Relaxed crystal structures

Bi3ReO8 (I213), relaxed in r2SCAN:
{"group": "I2_13", "cell": {"a": 11.581}, "sites": [["Bi", "24c", 0.0994, 0.1341, 0.6143], ["Re", "8a", 0.1301, 0.1301, 0.1301], ["O", "8a", 0.2169, 0.2169, 0.2169], ["O", "8a", 0.4703, 0.4703, 0.4703], ["O", "12b", 0.4782, 0, 0.25], ["O", "12b", 0.7181, 0, 0.25], ["O", "24c", 0.0073, 0.3793, 0.1877]]}

HfTe3O8 (Ia-3), relaxed in PBE0:
{"group": "Ia-3", "cell": {"a": 11.44}, "sites": [["Hf", "8a", 0, 0, 0], ["Te", "24d", 0.1967, 0, 0.25], ["O", "48e", 0.4368, 0.1413, 0.4061], ["O", "16c", 0.1644, 0.1644, 0.1644]]}

Th3GeO8 (I-42m), relaxed in r2SCAN:
{"group": "I-42m", "cell": {"a": 5.478, "c": 11.342}, "sites": [["Ge", "2a", 0, 0, 0], ["Th", "2b", 0, 0, 0.5], ["Th", "4d", 0, 0.5, 0.25], ["O", "8i", 0.1914, 0.1914, 0.344], ["O", "8i", 0.1937, 0.1937, 0.0879]]}

Th3PoO8 (Pm-3m), relaxed in r2SCAN:
{"group": "Pm-3m", "cell": {"a": 5.567}, "sites": [["Po", "1a", 0, 0, 0], ["Th", "3c", 0, 0.5, 0.5], ["O", "8g", 0.2477, 0.2477, 0.2477]]}

AgTa3O8 (C2/c), relaxed in r2SCAN:
{"group": "C2/c", "cell": {"a": 9.676, "b": 11.893, "c": 5.2, "beta": 88.93}, "sites": [["Ag", "4e", 0, 0.351, 0.25], ["Ta", "4e", 0, 0.8295, 0.25], ["Ta", "8f", 0.2516, 0.5862, 0.2598], ["O", "8f", 0.159, 0.4615, 0.4593], ["O", "8f", 0.1285, 0.9316, 0.414], ["O", "8f", 0.1284, 0.7002, 0.3535], ["O", "8f", 0.1098, 0.1689, 0.4263]]}

CuTa3O8 (C2/c), relaxed in r2SCAN:
{"group": "C2/c", "cell": {"a": 9.46, "b": 11.641, "c": 5.073, "beta": 89.53}, "sites": [["Cu", "4e", 0, 0.3472, 0.25], ["Ta", "4e", 0, 0.8295, 0.25], ["Ta", "8f", 0.243, 0.5855, 0.2522], ["O", "8f", 0.1465, 0.4512, 0.4328], ["O", "8f", 0.1324, 0.9358, 0.4181], ["O", "8f", 0.1192, 0.6968, 0.3882], ["O", "8f", 0.1156, 0.1755, 0.4262]]}
